Relaxed crystal structures

MgIrSn (F-43m), relaxed in r2SCAN:
{"group": "F-43m", "cell": {"a": 6.236}, "sites": [["Mg", "4a", 0, 0, 0], ["Ir", "4c", 0.25, 0.25, 0.25], ["Sn", "4b", 0.5, 0.5, 0.5]]}

MgRuSb (F-43m), relaxed in r2SCAN:
{"group": "F-43m", "cell": {"a": 6.197}, "sites": [["Mg", "4a", 0, 0, 0], ["Ru", "4c", 0.25, 0.25, 0.25], ["Sb", "4b", 0.5, 0.5, 0.5]]}

MgPtGa (F-43m), relaxed in r2SCAN:
{"group": "F-43m", "cell": {"a": 6.055}, "sites": [["Mg", "4a", 0, 0, 0], ["Pt", "4c", 0.25, 0.25, 0.25], ["Ga", "4b", 0.5, 0.5, 0.5]]}

MgPtCd (F-43m), relaxed in r2SCAN:
{"group": "F-43m", "cell": {"a": 6.309}, "sites": [["Mg", "4a", 0, 0, 0], ["Pt", "4c", 0.25, 0.25, 0.25], ["Cd", "4b", 0.5, 0.5, 0.5]]}

MgPdIn (F-43m), relaxed in r2SCAN:
{"group": "F-43m", "cell": {"a": 6.323}, "sites": [["Mg", "4a", 0, 0, 0], ["Pd", "4c", 0.25, 0.25, 0.25], ["In", "4b", 0.5, 0.5, 0.5]]}

MgPdIn (F-43m), relaxed in PBEsol:
{"group": "F-43m", "cell": {"a": 6.293}, "sites": [["Mg", "4a", 0, 0, 0], ["Pd", "4c", 0.25, 0.25, 0.25], ["In", "4b", 0.5, 0.5, 0.5]]}

MgNiIn (F-43m), relaxed in r2SCAN:
{"group": "F-43m", "cell": {"a": 6.102}, "sites": [["Mg", "4a", 0, 0, 0], ["Ni", "4c", 0.25, 0.25, 0.25], ["In", "4b", 0.5, 0.5, 0.5]]}

MgAuIn (F-43m), relaxed in PBEsol:
{"group": "F-43m", "cell": {"a": 6.426}, "sites": [["Mg", "4a", 0, 0, 0], ["Au", "4c", 0.25, 0.25, 0.25], ["In", "4b", 0.5, 0.5, 0.5]]}

MgRhIn (F-43m), relaxed in PBEsol:
{"group": "F-43m", "cell": {"a": 6.216}, "sites": [["Mg", "4a", 0, 0, 0], ["Rh", "4c", 0.25, 0.25, 0.25], ["In", "4b", 0.5, 0.5, 0.5]]}

MgAuCd (F-43m), relaxed in PBEsol:
{"group": "F-43m", "cell": {"a": 6.407}, "sites": [["Mg", "4a", 0, 0, 0], ["Au", "4c", 0.25, 0.25, 0.25], ["Cd", "4b", 0.5, 0.5, 0.5]]}

LiMgAu (F-43m), relaxed in r2SCAN:
{"group": "F-43m", "cell": {"a": 6.267}, "sites": [["Mg", "4a", 0, 0, 0], ["Au", "4c", 0.25, 0.25, 0.25], ["Li", "4b", 0.5, 0.5, 0.5]]}

MgAuGa (Pnma), relaxed in r2SCAN:
{"group": "Pnma", "cell": {"a": 6.514, "b": 4.099, "c": 8.102}, "sites": [["Mg", "4c", 0.0388, 0.25, 0.1669], ["Au", "4c", 0.2662, 0.25, 0.854], ["Ga", "4c", 0.158, 0.25, 0.5475]]}
